Relaxed structures: Pnma Ir3Si4(100) on P-6m2 WC(10-11)

2 cells of Ir3Si4(100) on 4 of WC(10-11), with [001] along [1-210]; the film is strained by +2.6% and +0.3% in the plane and −0.7% along its normal. The learned potential PET-MAD placed the film on the substrate, for up to three pairs of terminations. DFT then relaxed up to 6 Å on each side of the interface, with the rest of the substrate held and the rest of the film rigid, and the same atoms of each slab alone.

The interface (28 C, 24 Ir, 32 Si and 28 W atoms), relaxed in r2SCAN+rVV10:
112
Lattice="-5.8098 0 0 0 -7.5774 0 0 0 44.8" pbc="T T F"
C -2.908 -4.632 7.093
C -0.003 -4.632 7.093
C -4.36 -0.844 7.093
C -1.455 -0.844 7.093
W -4.355 -6.181 7.379
W -1.45 -6.181 7.379
W -5.808 -2.392 7.379
W -2.903 -2.392 7.379
C -2.905 -6.72 8.935
C -0.001 -6.72 8.935
C -4.358 -2.931 8.935
C -1.453 -2.931 8.935
W -2.906 -4.554 9.228
W -0.001 -4.554 9.228
W -4.358 -0.765 9.228
W -1.453 -0.765 9.228
C -4.359 -5.065 10.831
C -1.454 -5.065 10.831
C -2.906 -1.276 10.831
C -0.001 -1.276 10.831
W -2.905 -6.676 11.135
W 0 -6.676 11.135
W -4.357 -2.887 11.135
W -1.452 -2.887 11.135
C -4.357 -7.184 12.713
C -1.453 -7.184 12.713
C -2.905 -3.395 12.713
C 0 -3.395 12.713
W -4.357 -5.011 13.027
W -1.453 -5.011 13.027
W -2.905 -1.223 13.027
W 0 -1.223 13.027
C -2.897 -5.517 14.605
C 0 -5.521 14.604
C -4.359 -1.731 14.592
C -1.454 -1.725 14.604
W -4.356 -7.124 14.908
W -1.45 -7.129 14.903
W -2.902 -3.345 14.898
W -0.003 -3.349 14.897
C -4.359 -3.862 16.424
C -1.448 -3.851 16.522
C -5.805 -0.054 16.479
C -2.896 -0.052 16.506
W -2.879 -5.463 16.802
W -0.004 -5.472 16.809
W -4.373 -1.669 16.76
W -1.461 -1.681 16.785
C -4.314 -5.999 18.334
C -2.964 -2.197 18.332
C -0.021 -2.16 18.27
C -1.412 -5.958 18.42
W -4.359 -3.796 18.529
W -1.422 -3.748 18.747
W -0.058 -0.071 18.668
W -2.838 -0.028 18.674
Si -3.83 -1.981 20.141
Si -4.03 -5.767 20.198
Ir -1.587 -5.838 20.708
Ir -1.501 -1.969 21.007
Ir -5.177 -3.902 21.104
Ir -5.02 -0.125 21.117
Si -2.746 -3.905 21.418
Si -2.702 -0.094 21.595
Si -5.598 -5.784 22.515
Si -5.488 -2.005 22.612
Si -2.306 -5.772 23.337
Si -2.259 -2.002 23.352
Ir -3.782 -3.882 23.68
Ir -3.799 -0.106 23.734
Ir -0.342 -5.781 24.835
Ir -0.301 -1.987 24.89
Si -1.9 -3.886 25.207
Si -1.9 -0.102 25.218
Si -4.528 -3.876 25.991
Si -4.528 -0.088 25.991
Si -1.434 -5.795 26.98
Si -1.434 -2.007 26.98
Ir -2.675 -3.907 27.536
Ir -2.675 -0.119 27.536
Ir -4.962 -5.75 27.579
Ir -4.962 -1.961 27.579
Si -0.398 -3.873 28.573
Si -0.398 -0.085 28.573
Si -3.302 -5.769 29.349
Si -3.302 -1.98 29.349
Ir -2.054 -3.855 30.345
Ir -2.054 -0.066 30.345
Ir -5.58 -5.81 30.386
Ir -5.58 -2.022 30.386
Si -4.339 -3.908 30.942
Si -4.339 -0.12 30.942
Si -1.622 -5.767 31.932
Si -1.622 -1.979 31.932
Si -4.786 -5.774 32.72
Si -4.786 -1.986 32.72
Ir -3.201 -3.879 33.045
Ir -3.201 -0.091 33.045
Ir -0.867 -5.766 34.224
Ir -0.867 -1.977 34.224
Si -5.145 -3.873 34.589
Si -5.145 -0.084 34.589
Si -2.489 -3.866 35.314
Si -2.489 -0.077 35.314
Si -5.566 -5.758 36.457
Si -5.566 -1.97 36.457
Ir -2.105 -5.761 36.817
Ir -2.105 -1.972 36.817
Ir -4.344 -3.865 36.862
Ir -4.344 -0.076 36.862
Si -0.957 -3.864 37.689
Si -0.957 -0.075 37.689

The strained slab of Pnma Ir3Si4(100) alone (24 Ir and 32 Si atoms), relaxed in r2SCAN+rVV10:
56
Lattice="-5.8098 0 0 0 -7.5774 0 0 0 30.72" pbc="T T F"
Si -3.909 -5.8 6.646
Si -3.909 -2.011 6.646
Ir -1.503 -5.8 7.487
Ir -5.064 -3.906 7.534
Ir -1.504 -2.011 7.487
Ir -5.064 -0.117 7.534
Si -2.712 -3.906 7.841
Si -2.712 -0.117 7.841
Si -5.426 -5.8 9.004
Si -5.426 -2.011 9.004
Si -2.28 -5.802 9.748
Si -2.279 -2.013 9.748
Ir -3.812 -3.906 10.1
Ir -3.812 -0.117 10.1
Ir -0.319 -5.804 11.264
Ir -0.319 -2.015 11.264
Si -1.897 -3.912 11.6
Si -1.897 -0.123 11.6
Si -4.536 -3.895 12.387
Si -4.536 -0.107 12.387
Si -1.442 -5.814 13.376
Si -1.442 -2.026 13.376
Ir -2.683 -3.926 13.932
Ir -2.683 -0.138 13.932
Ir -4.97 -5.769 13.975
Ir -4.97 -1.98 13.975
Si -0.406 -3.892 14.969
Si -0.406 -0.104 14.969
Si -3.311 -5.788 15.745
Si -3.311 -1.999 15.745
Ir -2.062 -3.874 16.741
Ir -2.062 -0.085 16.741
Ir -5.588 -5.829 16.782
Ir -5.588 -2.04 16.782
Si -4.348 -3.927 17.338
Si -4.348 -0.139 17.338
Si -1.63 -5.786 18.328
Si -1.63 -1.998 18.328
Si -4.794 -5.793 19.116
Si -4.794 -2.005 19.116
Ir -3.209 -3.898 19.441
Ir -3.209 -0.11 19.441
Ir -0.875 -5.785 20.62
Ir -0.875 -1.996 20.62
Si -5.153 -3.892 20.985
Si -5.153 -0.103 20.985
Si -2.498 -3.885 21.71
Si -2.498 -0.096 21.71
Si -5.575 -5.777 22.853
Si -5.575 -1.989 22.853
Ir -2.113 -5.78 23.212
Ir -2.113 -1.991 23.212
Ir -4.352 -3.884 23.258
Ir -4.352 -0.095 23.258
Si -0.966 -3.882 24.085
Si -0.966 -0.094 24.085

The interface (28 C, 24 Ir, 32 Si and 28 W atoms), relaxed in r2SCAN+rVV10:
112
Lattice="-5.8098 0 0 0 -7.5774 0 0 0 44.8" pbc="T T F"
C -2.908 -4.632 7.08
C -0.003 -4.632 7.08
C -4.36 -0.844 7.08
C -1.455 -0.844 7.08
W -4.355 -6.181 7.366
W -1.45 -6.181 7.366
W -5.808 -2.392 7.366
W -2.903 -2.392 7.366
C -2.905 -6.72 8.923
C -0.001 -6.72 8.923
C -4.358 -2.931 8.923
C -1.453 -2.931 8.923
W -2.906 -4.554 9.215
W -0.001 -4.554 9.215
W -4.358 -0.765 9.215
W -1.453 -0.765 9.215
C -4.359 -5.065 10.818
C -1.454 -5.065 10.818
C -2.906 -1.276 10.818
C -0.001 -1.276 10.818
W -2.905 -6.676 11.122
W 0 -6.676 11.122
W -4.357 -2.887 11.122
W -1.452 -2.887 11.122
C -4.357 -7.184 12.701
C -1.453 -7.184 12.701
C -2.905 -3.395 12.701
C 0 -3.395 12.701
W -4.357 -5.011 13.015
W -1.453 -5.011 13.015
W -2.905 -1.223 13.015
W 0 -1.223 13.015
C -5.806 -5.523 14.588
C -2.904 -5.522 14.583
C -4.36 -1.726 14.597
C -1.453 -1.728 14.587
W -4.359 -7.136 14.887
W -1.451 -7.134 14.894
W -5.807 -3.341 14.892
W -2.907 -3.343 14.887
C -1.453 -3.839 16.446
C -4.352 -3.84 16.47
C -2.907 -0.064 16.455
C 0.001 -0.062 16.491
W -5.785 -5.467 16.772
W -2.898 -5.469 16.763
W -4.364 -1.68 16.809
W -1.467 -1.684 16.778
C -4.319 -5.966 18.233
C -1.408 -5.983 18.324
C -2.925 -2.156 18.334
C -0.049 -2.184 18.335
W -1.568 -3.797 18.611
W -2.845 0 18.605
W -5.703 -7.563 18.671
W -4.435 -3.845 18.689
Si -0.645 -2.117 20.135
Si -0.935 -5.769 20.16
Si -3.471 -4.113 20.927
Si -3.767 -0.399 20.867
Ir -1.357 -0.227 21.359
Ir -4.866 -6 21.588
Ir -1.28 -4.008 21.652
Ir -4.805 -2.306 21.722
Si -2.573 -5.955 22.511
Si -2.545 -2.124 22.54
Si -5.43 -0.28 23.243
Si -5.376 -4.093 23.395
Ir -4.152 -5.995 24.347
Ir -1.855 -0.281 24.301
Ir -1.847 -4.078 24.411
Ir -4.136 -2.156 24.409
Si -0.622 -5.986 24.922
Si -0.618 -2.167 24.919
Si -3.722 -4.072 25.922
Si -3.722 -0.284 25.922
Si -1.076 -4.079 26.71
Si -1.076 -0.291 26.71
Ir -5.3 -5.976 27.037
Ir -5.3 -2.187 27.037
Ir -3.006 -4.07 28.225
Ir -3.006 -0.281 28.225
Si -1.423 -5.965 28.555
Si -1.423 -2.176 28.555
Si -4.591 -5.953 29.339
Si -4.591 -2.164 29.339
Si -1.87 -4.039 30.334
Si -1.87 -0.25 30.334
Ir -0.627 -5.928 30.886
Ir -4.151 -4.077 30.931
Ir -0.627 -2.139 30.886
Ir -4.151 -0.288 30.931
Si -2.908 -5.956 31.925
Si -2.908 -2.167 31.925
Si -0.003 -4.063 32.699
Si -0.003 -0.274 32.699
Ir -1.252 -5.957 33.685
Ir -3.51 -4.057 33.721
Ir -1.252 -2.168 33.685
Ir -3.51 -0.268 33.721
Si -4.764 -5.951 34.278
Si -4.764 -2.162 34.278
Si -1.614 -4.059 35.265
Si -1.614 -0.271 35.265
Si -4.326 -4.053 36.053
Si -4.326 -0.264 36.053
Ir -5.769 -5.946 36.382
Ir -5.769 -2.157 36.382
Ir -2.428 -4.054 37.423
Ir -2.428 -0.266 37.423
Si -3.771 -5.947 37.736
Si -3.771 -2.158 37.736

The strained slab of Pnma Ir3Si4(100) alone (24 Ir and 32 Si atoms), relaxed in r2SCAN+rVV10:
56
Lattice="-5.8098 0 0 0 -7.5774 0 0 0 30.72" pbc="T T F"
Si -0.871 -6.031 6.569
Si -0.871 -2.243 6.569
Si -3.613 -4.138 7.381
Si -3.613 -0.35 7.381
Ir -4.829 -6.033 8.029
Ir -1.316 -4.137 7.976
Ir -4.829 -2.244 8.029
Ir -1.316 -0.348 7.976
Si -2.562 -6.032 8.953
Si -2.562 -2.243 8.953
Si -5.41 -4.136 9.736
Si -5.41 -0.347 9.736
Ir -4.153 -6.029 10.78
Ir -1.862 -4.136 10.8
Ir -4.153 -2.24 10.78
Ir -1.862 -0.347 10.8
Si -0.624 -6.031 11.346
Si -0.624 -2.242 11.346
Si -3.727 -4.132 12.345
Si -3.727 -0.344 12.345
Si -1.081 -4.139 13.133
Si -1.081 -0.351 13.133
Ir -5.305 -6.036 13.46
Ir -5.305 -2.247 13.46
Ir -3.011 -4.13 14.648
Ir -3.011 -0.341 14.648
Si -1.427 -6.025 14.978
Si -1.427 -2.236 14.978
Si -4.596 -6.013 15.762
Si -4.596 -2.224 15.762
Si -1.875 -4.099 16.757
Si -1.875 -0.31 16.757
Ir -0.631 -5.988 17.309
Ir -0.631 -2.2 17.309
Ir -4.155 -4.136 17.354
Ir -4.155 -0.348 17.354
Si -2.913 -6.016 18.348
Si -2.913 -2.227 18.348
Si -0.008 -4.123 19.122
Si -0.008 -0.334 19.122
Ir -1.257 -6.017 20.108
Ir -3.515 -4.117 20.144
Ir -1.257 -2.228 20.108
Ir -3.515 -0.328 20.144
Si -4.769 -6.011 20.701
Si -4.769 -2.222 20.701
Si -1.619 -4.119 21.688
Si -1.619 -0.331 21.688
Si -4.331 -4.113 22.476
Si -4.331 -0.324 22.476
Ir -5.774 -6.006 22.805
Ir -5.774 -2.217 22.805
Ir -2.433 -4.114 23.847
Ir -2.433 -0.326 23.847
Si -3.776 -6.007 24.159
Si -3.776 -2.218 24.159

The interface (28 C, 24 Ir, 32 Si and 28 W atoms), relaxed in r2SCAN+rVV10:
112
Lattice="-5.8098 0 0 0 -7.5774 0 0 0 44.8" pbc="T T F"
C -2.908 -4.632 6.939
C -0.003 -4.632 6.939
C -4.36 -0.844 6.939
C -1.455 -0.844 6.939
W -4.355 -6.181 7.225
W -1.45 -6.181 7.225
W -5.808 -2.392 7.225
W -2.903 -2.392 7.225
C -2.905 -6.72 8.781
C -0.001 -6.72 8.781
C -4.358 -2.931 8.781
C -1.453 -2.931 8.781
W -2.906 -4.554 9.074
W -0.001 -4.554 9.074
W -4.358 -0.765 9.074
W -1.453 -0.765 9.074
C -4.359 -5.065 10.677
C -1.454 -5.065 10.677
C -2.906 -1.276 10.677
C -0.001 -1.276 10.677
W -2.905 -6.676 10.981
W 0 -6.676 10.981
W -4.357 -2.887 10.981
W -1.452 -2.887 10.981
C -4.357 -7.184 12.56
C -1.453 -7.184 12.56
C -2.905 -3.395 12.56
C 0 -3.395 12.56
W -4.357 -5.011 12.873
W -1.453 -5.011 12.873
W -2.905 -1.223 12.873
W 0 -1.223 12.873
C -2.906 -5.512 14.44
C 0 -5.513 14.445
C -4.362 -1.725 14.445
C -1.449 -1.726 14.445
W -4.359 -7.129 14.748
W -1.448 -7.13 14.745
W -2.907 -3.341 14.753
W 0 -3.347 14.751
C -1.456 -3.844 16.318
C -2.896 -0.04 16.281
C -0.003 -0.05 16.347
C -4.365 -3.839 16.36
W -5.806 -5.475 16.649
W -2.897 -5.453 16.643
W -4.382 -1.679 16.639
W -1.444 -1.677 16.645
C -1.429 -5.945 18.147
C -2.952 -2.188 18.196
C -5.806 -2.137 18.168
C -4.34 -5.972 18.257
W -2.955 -0.003 18.372
W -4.36 -3.795 18.54
W -1.354 -3.789 18.46
W -0.029 -7.571 18.579
Ir -3.844 -6.136 20.509
Si -2.626 -4.143 20.515
Ir -3.585 -1.954 20.499
Si -1.93 -0.233 20.469
Ir -0.332 -4.096 21.399
Ir -0.032 -0.243 21.709
Si -1.718 -5.964 22.003
Si -1.628 -2.158 21.968
Si -4.26 -2.116 22.73
Si -4.298 -5.978 22.8
Si -1.12 -4.053 23.658
Si -1.149 -0.274 23.773
Ir -2.39 -5.933 24.309
Ir -4.679 -4.043 24.274
Ir -2.389 -2.18 24.298
Ir -4.683 -0.271 24.373
Si -0.122 -5.932 25.323
Si -0.133 -2.177 25.324
Si -3.028 -4.056 26.105
Si -3.028 -0.268 26.105
Ir -1.779 -5.931 27.101
Ir -5.305 -4.098 27.142
Ir -1.779 -2.142 27.101
Ir -5.305 -0.309 27.142
Si -4.065 -5.984 27.698
Si -4.065 -2.196 27.698
Si -1.347 -4.055 28.687
Si -1.347 -0.266 28.687
Si -4.511 -4.062 29.476
Si -4.511 -0.273 29.476
Ir -2.925 -5.958 29.802
Ir -2.925 -2.169 29.802
Ir -0.631 -4.052 30.991
Ir -0.631 -0.264 30.991
Si -4.857 -5.947 31.32
Si -4.857 -2.159 31.32
Si -2.216 -5.936 32.105
Si -2.216 -2.147 32.105
Si -5.313 -4.044 33.106
Si -5.313 -0.256 33.106
Ir -1.801 -4.045 33.649
Ir -1.801 -0.256 33.649
Ir -4.074 -5.939 33.663
Ir -4.074 -2.15 33.663
Si -0.546 -5.936 34.697
Si -0.546 -2.147 34.697
Si -3.402 -4.041 35.477
Si -3.402 -0.252 35.477
Ir -1.101 -4.035 36.401
Ir -1.101 -0.246 36.401
Ir -4.632 -5.936 36.494
Ir -4.632 -2.147 36.494
Si -2.322 -5.929 37.023
Si -2.322 -2.14 37.023
Si -5.111 -4.042 37.894
Si -5.111 -0.253 37.894

The strained slab of Pnma Ir3Si4(100) alone (24 Ir and 32 Si atoms), relaxed in r2SCAN+rVV10:
56
Lattice="-5.8098 0 0 0 -7.5774 0 0 0 30.72" pbc="T T F"
Si -1.88 -0.3 6.418
Si -2.457 -4.089 6.673
Ir -3.478 -6.216 6.867
Ir -3.478 -1.962 6.867
Ir -0.29 -4.088 7.922
Ir -0.026 -0.3 7.924
Si -1.593 -6.032 8.226
Si -1.593 -2.145 8.226
Si -4.302 -5.977 9.013
Si -4.303 -2.202 9.013
Si -1.179 -4.088 10.018
Si -1.145 -0.299 9.99
Ir -2.406 -5.992 10.572
Ir -4.687 -4.087 10.603
Ir -2.406 -2.183 10.572
Ir -4.692 -0.299 10.637
Si -0.135 -5.982 11.588
Si -0.135 -2.192 11.588
Si -3.029 -4.086 12.382
Si -3.029 -0.297 12.382
Ir -1.78 -5.96 13.377
Ir -5.306 -4.127 13.419
Ir -1.78 -2.172 13.377
Ir -5.306 -0.339 13.419
Si -4.066 -6.014 13.975
Si -4.066 -2.225 13.975
Si -1.348 -4.085 14.964
Si -1.348 -0.296 14.964
Si -4.512 -4.091 15.753
Si -4.512 -0.303 15.753
Ir -2.926 -5.988 16.079
Ir -2.926 -2.199 16.079
Ir -0.632 -4.082 17.268
Ir -0.632 -0.293 17.268
Si -4.858 -5.977 17.597
Si -4.858 -2.188 17.597
Si -2.217 -5.965 18.382
Si -2.217 -2.177 18.382
Si -5.314 -4.074 19.383
Si -5.314 -0.285 19.383
Ir -4.075 -5.969 19.939
Ir -1.802 -4.075 19.926
Ir -4.075 -2.18 19.939
Ir -1.802 -0.286 19.926
Si -0.547 -5.966 20.974
Si -0.547 -2.177 20.974
Si -3.403 -4.07 21.754
Si -3.403 -0.282 21.754
Ir -1.103 -4.065 22.678
Ir -1.103 -0.276 22.678
Ir -4.633 -5.965 22.771
Ir -4.633 -2.177 22.771
Si -2.324 -5.959 23.299
Si -2.324 -2.17 23.299
Si -5.112 -4.071 24.171
Si -5.112 -0.282 24.171
